Relaxed structures: R-3m Y2C(0001) on P63/mmc Ta4AlC3(0001)

3 cells of Y2C(0001) on 4 of Ta4AlC3(0001), with [1-100] along [11-20]; the film is strained by −0.3% and −0.3% in the plane and +0.4% along its normal. The learned potential PET-MAD placed the film on the substrate, for up to three pairs of terminations. DFT then relaxed up to 6 Å on each side of the interface, with the rest of the substrate held and the rest of the film rigid, and the same atoms of each slab alone.

The interface (4 Al, 18 C, 16 Ta and 12 Y atoms), relaxed in r2SCAN+rVV10:
50
Lattice="6.2369 0 0 -3.1185 5.4013 0 0 0 34.56" pbc="T T F"
Al 1.56 0.896 6.517
Al 4.678 0.896 6.517
Al 0 3.596 6.517
Al 3.119 3.596 6.517
Ta 3.115 0.004 8.711
Ta 6.233 0.004 8.711
Ta 1.556 2.704 8.711
Ta 4.674 2.704 8.711
C -0.002 1.801 9.904
C 3.116 1.801 9.904
C -1.561 4.502 9.904
C 1.557 4.502 9.904
Ta 1.558 0.899 11.191
Ta 4.677 0.899 11.191
Ta -0.001 3.6 11.191
Ta 3.117 3.6 11.191
C 3.116 0 12.51
C 6.235 0 12.509
C 1.558 2.702 12.51
C 4.676 2.701 12.51
Ta 3.116 1.802 13.844
Ta -0.004 1.798 13.851
Ta -1.564 4.506 13.852
Ta 1.56 4.502 13.852
C 1.557 0.891 15.137
C 4.683 0.908 15.137
C -0.004 3.603 15.139
C 3.105 3.606 15.137
Ta 3.144 0.005 16.299
Ta 6.234 0.001 16.345
Ta 1.544 2.675 16.3
Ta 4.657 2.727 16.299
Y 5.177 1.758 19.299
Y 2.054 3.6 19.302
Y -1.097 5.375 19.298
C 3.086 1.78 20.67
C -0.032 3.58 20.67
C 3.087 5.381 20.674
Y 1.009 1.781 21.99
Y 4.127 3.576 21.988
Y 1.003 5.38 21.988
Y 3.069 1.744 25.375
Y -0.049 3.544 25.375
Y 3.069 5.345 25.375
C 0.986 1.745 26.76
C 4.104 3.545 26.76
C 0.986 5.346 26.76
Y 5.148 1.745 28.059
Y 2.03 3.546 28.059
Y -1.089 5.346 28.059

The strained slab of R-3m Y2C(0001) alone (6 C and 12 Y atoms), relaxed in r2SCAN+rVV10:
18
Lattice="6.2369 0 0 -3.1185 5.4013 0 0 0 22.4" pbc="T T F"
Y 5.175 1.789 6.897
Y 2.056 3.589 6.897
Y -1.062 5.39 6.897
C 3.095 1.789 8.117
C -0.023 3.59 8.117
C 3.095 5.39 8.117
Y 1.017 1.791 9.571
Y 4.135 3.591 9.571
Y 1.017 5.391 9.571
Y 3.073 1.791 12.886
Y -0.045 3.592 12.886
Y 3.073 5.392 12.886
C 0.99 1.792 14.271
C 4.109 3.592 14.271
C 0.99 5.393 14.271
Y 5.153 1.793 15.57
Y 2.034 3.593 15.57
Y -1.084 5.394 15.57

The interface (4 Al, 18 C, 16 Ta and 12 Y atoms), relaxed in r2SCAN+rVV10:
50
Lattice="6.2369 0 0 -3.1185 5.4013 0 0 0 34.56" pbc="T T F"
Ta 0.001 0.004 6.606
Ta 3.12 0.004 6.606
Ta -1.558 2.704 6.606
Ta 1.56 2.704 6.606
C 1.562 0.903 7.808
C 4.68 0.903 7.808
C 0.003 3.604 7.808
C 3.121 3.604 7.808
Ta 0.004 1.803 9.09
Ta 3.123 1.803 9.09
Ta -1.555 4.503 9.09
Ta 1.563 4.503 9.09
C 0.002 0 10.416
C 3.121 0 10.416
C -1.557 2.7 10.416
C 1.561 2.7 10.416
Ta 1.556 0.903 11.748
Ta 4.678 0.904 11.747
Ta 0.002 3.599 11.75
Ta 3.118 3.601 11.754
C 0.001 1.8 13.04
C 3.143 1.803 13.029
C -1.571 4.521 13.03
C 1.552 4.48 13.03
Ta 3.124 0.001 14.213
Ta -1.541 2.732 14.237
Ta 1.584 2.67 14.239
Ta 3.086 5.396 14.236
Al 1.441 0.545 16.51
Al 4.434 1.184 16.511
Al 3.112 3.603 16.545
Al 0.357 3.665 16.514
Y 2.086 1.881 19.156
Y -1.132 3.583 19.157
Y 2.117 5.342 19.158
C 3.104 0.001 20.548
C -0.017 1.801 20.565
C 3.103 3.602 20.622
Y 1.042 0.02 21.849
Y 4.149 1.775 21.849
Y 0.997 3.607 21.849
Y -0.035 1.779 25.284
Y 3.084 3.579 25.284
Y -0.035 5.38 25.284
C 4.119 1.78 26.669
C 1.001 3.58 26.669
C -2.118 5.38 26.669
Y 2.044 1.78 27.968
Y -1.074 3.58 27.968
Y 2.044 5.381 27.968
